Relaxed point defects in Ba2MgWO6 (Fm-3m)

Each is one defect in a periodic cell, named by the atoms that it adds and removes. Nearby atoms may have rearranged, and its site needn't be the most stable one. Unless it was free, the lattice is the bulk crystal's, which may come from another functional.

One W vacancy (Ba16Mg8O48W7, net moment 2 μB), relaxed in r2SCAN+U:
79
Lattice="8.1149 0 -8.1149 -8.1149 -8.1149 0 0 8.1149 -8.1149" pbc="T T T"
O 3.931 4.06 -14.293
Ba 2.138 2.047 -14.184
O -0.02 0.014 -14.104
Ba 5.987 5.919 -14.104
O 0.027 -1.914 -12.18
O -1.946 0 -12.172
W 0.007 -0.002 -12.194
O 1.918 -0.044 -12.184
O 3.931 1.938 -12.171
O 0.055 1.969 -12.178
O 6.225 4.051 -12.179
O 3.884 5.909 -11.959
O 4.038 4.53 -11.7
O -0.003 0.01 -10.253
Ba 5.986 2.127 -10.311
O 3.885 4.272 -10.321
Ba -1.999 -2.075 -10.19
Ba 2.085 2.005 -10.183
Ba 2.014 -2.008 -10.124
O -4.049 -0.012 -10.066
Ba -2.009 2.003 -10.127
O 0.088 4.054 -10.106
Ba 1.952 6.18 -10.05
O 0.027 -4.065 -10.03
O 4.066 -0.022 -10.045
O 1.917 -4.068 -8.159
O -4.042 1.903 -8.163
O -1.897 4.039 -8.187
O -0.02 -5.989 -8.102
O -1.946 -4.056 -8.115
W 0.006 -4.079 -8.118
O -0.003 -2.137 -8.105
O -4.049 -1.95 -8.126
O 4.066 -1.93 -8.138
O -5.985 -0.001 -8.116
W -4.024 -0.014 -8.129
O -2.113 -0.017 -8.133
Mg 0 0.003 -8.113
O 2.139 0.001 -8.114
W 4.084 -0.003 -8.118
O 5.985 0.007 -8.108
Mg 8.083 0.015 -8.1
O 4.061 1.948 -8.14
O 0.022 2.123 -8.14
W 0.02 4.036 -8.131
O 1.965 4.059 -8.146
O -0.011 5.978 -8.12
Mg -4.058 -4.033 -7.995
O -4.042 -0.048 -6.212
O 4.061 -0.025 -6.167
O 0.054 4.045 -6.221
Ba -2.021 -6.107 -6.108
O 0.055 -4.063 -6.146
Ba 2.085 -2.068 -6.111
Ba -6.109 -2.007 -6.111
Ba -2.009 -2.011 -6.112
Ba 2.015 2.004 -6.111
O -4.074 -4.057 -5.977
O 0.022 -0.025 -5.993
Ba -2.165 2.163 -5.953
O -4.074 -5.977 -4.057
Mg -8.039 -4.051 -4.052
O -6.003 -4.054 -4.055
O -2.164 -4.055 -4.055
Mg -0.219 -4.059 -4.06
O -4.074 -2.131 -4.058
O 0.088 -1.991 -4.062
Mg -4.063 -0.064 -4.094
O -1.897 -0.071 -4.076
W 0.02 -0.015 -4.079
O 1.965 -0.031 -4.056
O 0.054 1.894 -4.07
Mg -4.058 -7.995 -4.033
W -4.093 -4.048 -4.048
O -4.074 -4.058 -2.131
O -0.011 -0.004 -2.137
Ba -6.109 -6.111 -2.007
Ba -2.021 -2.009 -2.009
Mg -4.063 -4.094 -0.065
